Relaxed point defects in SrNiO2 (P212121)

Each is one defect in a periodic cell, named by the atoms that it adds and removes. Nearby atoms may have rearranged, and its site needn't be the most stable one. Unless it was free, the lattice is the bulk crystal's, which may come from another functional.

O in place of one Ni atom (Ni15O33Sr16, charge -3, atomic moments summing to 0.9 μB), loosely relaxed in r2SCAN:
64
Lattice="0 -10.0026 0 0 -5.0013 9.2324 -9.9297 -5.0013 0" pbc="T T T"
Ni -7.976 -6.209 0.023
Ni -5.494 -6.225 0.006
Ni -0.501 -6.211 0.016
Ni -0.51 -1.246 0.049
O -1.769 -7.439 0.641
O -6.72 -12.44 0.695
O -6.755 -7.433 0.709
O -1.756 -2.47 0.72
O -9.185 -11.399 1.39
O -4.226 -11.4 1.358
O -9.207 -6.385 1.428
O -4.229 -6.424 1.372
Sr -3.563 -8.897 1.642
Sr -8.733 -8.844 1.588
Sr -3.747 -3.834 1.553
Sr -8.804 -13.864 1.822
O -1.115 -8.778 2.918
Sr -1.215 -6.317 2.936
Sr -6.052 -11.336 3.019
Sr -6.065 -6.333 3.027
O -5.657 -13.842 3.207
O -5.646 -8.861 3.189
O -0.663 -3.903 3.224
Sr -0.991 -11.246 3.28
O -7.981 -15.062 3.832
O -3.206 -4.925 3.826
O -8.063 -10.005 3.865
O -3.268 -9.988 3.888
Ni -6.946 -13.728 4.608
Ni -4.429 -13.709 4.584
Ni -9.345 -8.839 4.614
Ni -6.886 -8.748 4.591
Ni -4.446 -8.729 4.597
Ni -1.957 -8.708 4.573
Ni -1.93 -3.792 4.596
O -1.09 -7.147 5.214
O -5.628 -12.492 5.298
O -5.648 -7.509 5.3
O -0.639 -12.76 5.407
O -0.984 -10.111 5.464
O -3.163 -13.615 5.98
O -8.107 -8.647 5.976
O -3.25 -8.586 6.002
Sr -8.702 -15.91 6.056
O -8.014 -13.551 6.107
Sr -8.677 -11.252 6.132
Sr -3.354 -11.094 6.13
Sr -3.431 -6.148 6.117
Sr -1.14 -8.646 7.419
Sr -6.141 -13.589 7.592
Sr -6.268 -8.596 7.598
Sr -1.233 -13.636 7.668
O -6.722 -16.052 7.848
O -6.758 -11.049 7.871
O -1.75 -11.05 7.908
O -1.711 -6.092 7.874
O -4.201 -15.049 8.495
O -4.275 -10.027 8.517
O -9.204 -15.002 8.559
O -9.233 -10.002 8.579
Ni -2.972 -16.275 9.213
Ni -7.952 -16.24 9.218
Ni -5.463 -16.222 9.212
Ni -3.006 -11.243 9.213

Sr in place of one O atom (Ni16O31Sr17, charge +2), loosely relaxed in r2SCAN:
64
Lattice="0 -10.0026 0 0 -5.0013 9.2324 -9.9297 -5.0013 0" pbc="T T T"
Ni -7.933 -11.251 0.003
Ni -3.01 -6.255 0.002
Ni -0.502 -6.337 0.006
Ni -0.454 -1.208 0.045
Ni -8.083 -6.305 0.076
O -6.725 -12.568 0.566
O -6.704 -7.453 0.674
O -1.811 -7.473 0.744
O -1.828 -2.502 0.734
O -4.261 -11.407 1.329
O -4.286 -6.413 1.33
O -9.169 -11.539 1.382
O -9.243 -6.427 1.454
Sr -8.773 -8.889 1.621
Sr -3.813 -8.882 1.588
Sr -3.838 -3.864 1.574
Sr -8.567 -13.949 2.032
Sr -6.149 -11.367 2.952
Sr -1.247 -11.431 3.015
Sr -6.126 -6.386 2.989
Sr -1.202 -6.404 3.005
O -5.845 -13.89 3.209
O -5.681 -8.923 3.187
O -0.711 -8.962 3.322
O -0.715 -3.952 3.312
O -3.272 -4.907 3.84
O -8.124 -9.953 3.879
O -3.19 -9.972 3.899
O -8.186 -15.079 4.079
Ni -4.555 -13.705 4.549
Ni -4.434 -8.738 4.54
Ni -6.893 -8.749 4.57
Ni -2.011 -3.783 4.637
Ni -9.453 -13.814 4.731
Ni -6.992 -13.787 4.684
Ni -9.408 -8.81 4.673
Ni -1.981 -8.775 4.653
O -5.624 -7.468 5.185
O -5.785 -12.492 5.308
O -0.731 -7.557 5.359
O -0.731 -12.703 5.479
O -3.346 -13.576 5.924
Sr -8.428 -11.289 5.995
O -8.072 -8.621 6.005
O -3.271 -8.6 6.019
O -8.189 -13.676 6.109
Sr -3.609 -11.131 6.142
Sr -3.531 -6.116 6.07
Sr -8.699 -16.141 6.236
Sr -5.591 -8.519 7.371
Sr -6.249 -13.645 7.672
Sr -1.244 -8.613 7.691
O -6.733 -16.107 7.812
Sr -1.895 -13.658 7.761
O -1.752 -11.105 7.875
O -6.898 -10.773 7.931
O -1.683 -6.088 7.862
Sr -8.496 -8.793 8.232
O -4.206 -15.042 8.463
O -4.208 -10.056 8.503
O -9.226 -15.081 8.586
Ni -5.464 -16.271 9.164
Ni -2.965 -16.275 9.205
Ni -5.543 -11.158 9.214

Sr in place of one O atom (Ni16O31Sr17, charge +3, atomic moments summing to 1 μB), loosely relaxed in r2SCAN:
64
Lattice="0 -10.0026 0 0 -5.0013 9.2324 -9.9297 -5.0013 0" pbc="T T T"
Ni -7.915 -11.242 0.003
Ni -8.125 -6.319 0.083
Ni -0.496 -1.236 0.082
O -6.703 -12.557 0.564
O -1.809 -7.475 0.734
O -6.749 -7.443 0.661
O -1.807 -2.516 0.726
O -4.227 -11.419 1.319
O -4.311 -6.43 1.316
O -9.161 -11.537 1.371
O -9.261 -6.395 1.477
Sr -8.777 -8.908 1.642
Sr -3.785 -8.879 1.605
Sr -3.848 -3.889 1.58
Sr -8.523 -13.908 2.057
Sr -6.119 -11.353 2.961
Sr -6.129 -6.381 3.007
Sr -1.205 -6.404 3.001
Sr -1.232 -11.424 3.086
O -5.857 -13.885 3.205
O -5.679 -8.914 3.184
O -0.707 -8.955 3.318
O -0.72 -3.954 3.319
O -3.284 -4.907 3.834
O -3.188 -9.974 3.9
O -8.123 -9.947 3.875
O -8.194 -15.078 4.084
Ni -4.566 -13.702 4.543
Ni -4.433 -8.739 4.54
Ni -1.982 -8.77 4.648
Ni -6.893 -8.744 4.567
Ni -2.021 -3.791 4.637
Ni -9.457 -13.813 4.734
Ni -7 -13.787 4.687
Ni -9.411 -8.811 4.679
O -5.621 -7.468 5.182
O -5.795 -12.491 5.308
O -0.734 -7.55 5.354
O -0.74 -12.708 5.484
O -3.362 -13.579 5.918
Sr -8.41 -11.288 5.966
O -8.069 -8.62 6.008
O -3.269 -8.603 6.02
Sr -3.53 -6.125 6.043
O -8.193 -13.676 6.114
Sr -3.634 -11.128 6.132
Sr -8.683 -16.138 6.228
Sr -5.59 -8.529 7.357
Sr -1.229 -8.644 7.648
Sr -6.237 -13.652 7.656
Sr -1.908 -13.63 7.73
O -6.709 -16.108 7.815
O -1.762 -11.1 7.875
O -6.949 -10.766 7.95
O -1.655 -6.08 7.864
Sr -8.496 -8.76 8.228
O -4.165 -15.056 8.473
O -4.232 -10.072 8.503
O -9.217 -15.084 8.581
Ni -5.429 -16.284 9.157
Ni -2.93 -16.277 9.219
Ni -3.025 -11.268 9.227
Ni -0.499 -11.34 9.23
Ni -5.577 -11.155 9.219

Sr in place of one O atom (Ni16O31Sr17, charge +1, atomic moments summing to 1.1 μB), loosely relaxed in r2SCAN:
64
Lattice="0 -10.0026 0 0 -5.0013 9.2324 -9.9297 -5.0013 0" pbc="T T T"
Ni -7.932 -11.246 0.025
Ni -8.024 -6.302 0.04
Ni -2.99 -6.255 0.015
Ni -0.491 -6.334 0.015
O -6.727 -12.558 0.613
O -6.604 -7.582 0.647
O -1.878 -2.614 0.725
O -1.799 -7.473 0.757
O -9.17 -11.504 1.403
O -4.266 -11.413 1.355
O -4.259 -6.403 1.358
Sr -3.889 -8.873 1.548
O -9.248 -6.307 1.451
Sr -8.795 -8.811 1.584
Sr -3.862 -3.875 1.578
Sr -8.622 -13.956 2.034
Sr -1.294 -11.427 2.91
Sr -6.172 -6.404 2.947
Sr -6.183 -11.377 2.959
Sr -1.204 -6.389 3.009
O -5.843 -13.911 3.224
O -5.697 -8.935 3.201
O -0.725 -8.958 3.342
O -0.719 -3.929 3.303
O -3.258 -4.907 3.848
O -3.202 -9.96 3.898
O -8.144 -9.949 3.884
O -8.194 -15.073 4.092
Ni -4.448 -8.735 4.54
Ni -4.549 -13.713 4.556
Ni -6.912 -8.749 4.578
Ni -2.01 -3.763 4.633
Ni -9.46 -13.808 4.742
Ni -6.994 -13.791 4.691
Ni -9.418 -8.793 4.667
Ni -1.994 -8.771 4.661
O -5.642 -7.461 5.177
O -5.775 -12.499 5.305
O -0.742 -7.551 5.369
O -0.739 -12.67 5.46
O -3.336 -13.576 5.936
Sr -8.454 -11.281 6.037
O -8.093 -8.617 6.01
O -3.286 -8.599 6.026
O -8.191 -13.671 6.115
Sr -3.596 -11.137 6.146
Sr -3.535 -6.111 6.072
Sr -8.718 -16.148 6.248
Sr -5.55 -8.526 7.36
Sr -6.24 -13.665 7.667
Sr -1.252 -8.602 7.723
O -6.736 -16.14 7.824
Sr -1.849 -13.668 7.771
O -1.734 -6.102 7.835
O -1.738 -11.112 7.878
O -6.796 -10.786 7.881
Sr -8.404 -8.821 8.266
O -4.206 -15.07 8.468
O -4.179 -10.056 8.512
O -9.219 -15.077 8.589
Ni -5.462 -16.288 9.183
Ni -2.963 -16.317 9.215
Ni -5.504 -11.193 9.203
Ni -0.427 -6.071 9.176

Ni in place of one O atom (Ni17O31Sr16, charge -2, atomic moments summing to 4.1 μB), loosely relaxed in r2SCAN:
64
Lattice="0 -10.0026 0 0 -5.0013 9.2324 -9.9297 -5.0013 0" pbc="T T T"
Ni -7.933 -11.273 0.017
Ni -2.921 -6.266 0.008
Ni -5.446 -6.231 0.001
Ni -0.357 -6.275 0.175
O -6.659 -12.538 0.632
O -1.725 -2.453 0.641
O -6.757 -7.389 0.706
O -1.724 -7.479 0.765
O -4.185 -11.444 1.353
O -4.206 -6.41 1.392
O -9.23 -6.26 1.355
Sr -8.915 -8.645 1.466
Sr -8.729 -13.849 1.603
Sr -3.764 -8.878 1.575
Sr -3.731 -3.888 1.608
Ni -8.748 -11.133 2.198
Sr -5.971 -11.377 3.036
Sr -1.242 -11.359 3.006
Sr -6.14 -6.394 3.039
O -5.663 -8.902 3.127
Sr -1.406 -6.394 3.082
O -0.914 -3.888 3.109
O -5.678 -13.919 3.247
O -0.764 -8.939 3.249
O -8.316 -10.38 3.811
O -8.163 -14.976 3.901
O -3.244 -10.004 3.899
O -3.258 -4.993 3.96
Ni -9.463 -8.768 4.506
Ni -7.04 -8.811 4.499
Ni -9.447 -13.792 4.621
Ni -6.944 -13.771 4.626
Ni -4.468 -13.757 4.648
Ni -4.505 -8.75 4.571
Ni -2.018 -8.803 4.636
Ni -2.008 -3.736 4.605
O -0.83 -12.422 5.254
O -5.644 -7.47 5.257
O -5.697 -12.557 5.361
O -0.757 -7.61 5.356
O -8.192 -13.632 6.002
O -3.217 -13.608 6.03
O -8.221 -8.685 6.016
O -3.267 -8.612 5.998
Sr -8.607 -16.216 6.212
Sr -8.661 -11.151 6.165
Sr -3.652 -11.149 6.221
Sr -3.77 -6.128 6.265
Sr -6.261 -8.614 7.512
Sr -1.213 -13.552 7.569
Sr -1.311 -8.709 7.634
O -6.573 -16.114 7.716
Sr -6.337 -13.663 7.671
O -6.699 -11.078 7.839
O -1.775 -11.13 7.805
O -1.752 -6.061 7.798
O -9.214 -10 8.465
O -4.201 -10.046 8.53
O -9.165 -14.969 8.605
O -4.234 -15 8.553
Ni -5.447 -16.279 9.196
Ni -2.967 -16.242 9.192
Ni -7.954 -11.176 9.194
Ni -0.509 -6.189 9.172

Ni in place of one O atom (Ni17O31Sr16, charge -1, atomic moments summing to 1.1 μB), loosely relaxed in r2SCAN:
64
Lattice="0 -10.0026 0 0 -5.0013 9.2324 -9.9297 -5.0013 0" pbc="T T T"
Ni -7.912 -11.256 0.038
Ni -2.934 -6.269 0.007
Ni -0.374 -6.254 0.157
O -6.637 -12.524 0.656
O -6.777 -7.386 0.701
O -1.68 -2.462 0.656
O -1.729 -7.478 0.757
O -9.224 -6.219 1.347
O -4.16 -11.442 1.362
Sr -8.984 -8.608 1.364
O -4.224 -6.418 1.388
Sr -8.734 -13.813 1.601
Sr -3.75 -8.877 1.564
Sr -3.764 -3.898 1.585
Ni -8.697 -11.02 2.259
Sr -5.97 -11.42 3.001
Sr -1.221 -11.352 3.014
Sr -6.179 -6.385 2.997
Sr -1.422 -6.413 3.06
O -5.689 -13.939 3.245
O -5.679 -8.94 3.152
O -0.766 -8.934 3.247
O -0.834 -3.91 3.185
O -8.29 -10.129 3.845
O -8.178 -14.991 3.911
O -3.231 -10.01 3.908
O -3.255 -4.984 3.952
Ni -9.468 -8.789 4.533
Ni -6.98 -8.834 4.503
Ni -9.447 -13.787 4.618
Ni -6.956 -13.779 4.622
Ni -4.481 -13.762 4.643
Ni -4.492 -8.774 4.571
Ni -2.013 -8.796 4.635
Ni -2.012 -3.753 4.618
O -5.743 -7.587 5.236
O -5.714 -12.563 5.347
O -0.722 -12.546 5.274
O -0.753 -7.595 5.342
O -8.2 -8.661 5.902
O -8.195 -13.633 6.003
O -3.226 -13.6 6.02
O -3.276 -8.604 5.992
Sr -8.665 -11.177 6.174
Sr -8.616 -16.163 6.268
Sr -3.716 -11.148 6.253
Sr -3.786 -6.132 6.27
Sr -1.289 -13.58 7.628
Sr -1.324 -8.705 7.627
Sr -6.282 -8.635 7.585
O -6.547 -16.13 7.71
Sr -6.326 -13.667 7.684
O -6.702 -11.087 7.824
O -1.782 -11.135 7.802
O -1.748 -6.089 7.791
O -9.205 -9.981 8.435
O -4.217 -10.044 8.532
O -9.16 -14.984 8.569
O -4.198 -15.015 8.551
Ni -5.421 -16.283 9.196
Ni -2.943 -16.261 9.201
Ni -7.954 -11.157 9.187
Ni -5.459 -11.238 9.227
Ni -0.494 -6.18 9.159

Ni in place of one O atom (Ni17O31Sr16, charge +1, atomic moments summing to 1 μB), loosely relaxed in r2SCAN:
64
Lattice="0 -10.0026 0 0 -5.0013 9.2324 -9.9297 -5.0013 0" pbc="T T T"
Ni -7.924 -11.265 0.031
Ni -5.403 -11.206 0.024
Ni -5.522 -6.25 0
Ni -0.521 -6.259 0.037
Ni -3.038 -6.216 0.044
O -6.646 -12.419 0.744
O -6.752 -7.483 0.692
O -1.705 -2.447 0.684
O -1.823 -7.407 0.782
O -9.19 -6.288 1.278
O -9.191 -11.418 1.409
O -4.152 -11.368 1.393
O -4.307 -6.39 1.397
Sr -8.785 -8.843 1.59
Sr -3.786 -3.852 1.594
Sr -8.624 -13.847 1.687
Sr -3.783 -8.839 1.653
Sr -6.084 -11.355 2.993
Sr -1.183 -11.378 2.996
Sr -6.174 -6.406 3.022
Sr -1.172 -6.37 3.052
O -5.761 -13.927 3.18
O -0.728 -8.945 3.224
O -5.745 -8.894 3.32
O -0.707 -3.893 3.314
O -8.191 -15.114 3.898
O -8.168 -9.947 3.93
O -3.23 -9.945 3.928
O -3.241 -4.924 3.888
Ni -9.43 -13.897 4.611
Ni -6.983 -13.87 4.583
Ni -4.536 -13.73 4.561
Ni -1.968 -8.765 4.619
Ni -2.021 -3.736 4.641
Ni -9.456 -8.828 4.738
Ni -6.959 -8.792 4.717
Ni -4.471 -8.727 4.654
O -5.815 -12.552 5.276
O -0.65 -7.613 5.31
O -0.755 -12.617 5.439
O -5.714 -7.549 5.392
Sr -8.347 -11.43 5.915
O -8.172 -13.828 6.01
O -3.341 -13.55 5.955
O -3.193 -8.57 6.011
Sr -3.717 -11.077 6.224
O -8.232 -8.766 6.228
Sr -3.668 -6.125 6.186
Sr -8.653 -16.251 6.301
Sr -6.233 -13.677 7.643
Sr -1.22 -8.607 7.628
Sr -1.736 -13.572 7.734
Sr -6.097 -8.595 7.686
O -6.71 -11.122 7.796
Ni -8.959 -9.533 7.822
O -1.731 -6.067 7.799
O -6.676 -16.095 7.891
O -1.798 -11.044 7.905
O -4.165 -14.996 8.53
O -4.285 -10.033 8.549
O -9.205 -15.084 8.552
Ni -7.985 -11.241 9.135
Ni -0.416 -6.132 9.114
Ni -2.903 -16.225 9.225
